Relaxed crystal structures

Mg3Ag7Hg2 (C2/m), relaxed in r2SCAN:
{"group": "C2/m", "cell": {"a": 14.384, "b": 5.992, "c": 5.069, "beta": 89.12}, "sites": [["Mg", "2a", 0, 0, 0], ["Mg", "4i", 0.329, 0, 0.6706], ["Ag", "2b", 0, 0.5, 0], ["Ag", "4i", 0.1705, 0, 0.3292], ["Ag", "8j", 0.1674, 0.2498, 0.8355], ["Hg", "4h", 0, 0.2499, 0.5]]}

Mg3Ag7Hg2 (P4/mmm), relaxed in r2SCAN:
{"group": "P4/mmm", "cell": {"a": 3.401, "c": 19.017}, "sites": [["Ag", "1a", 0, 0, 0], ["Mg", "2g", 0, 0, 0.1606], ["Hg", "2g", 0, 0, 0.3307], ["Mg", "1b", 0, 0, 0.5], ["Ag", "2h", 0.5, 0.5, 0.0808], ["Ag", "2h", 0.5, 0.5, 0.2413], ["Ag", "2h", 0.5, 0.5, 0.4203]]}

SrAg3Sb2 (C2/m), relaxed in r2SCAN:
{"group": "C2/m", "cell": {"a": 7.85, "b": 4.831, "c": 7.849, "beta": 85.42}, "sites": [["Sr", "2a", 0, 0, 0], ["Ag", "2c", 0, 0, 0.5], ["Ag", "4i", 0.3406, 0, 0.6381], ["Sb", "4i", 0.3237, 0, 0.2546]]}
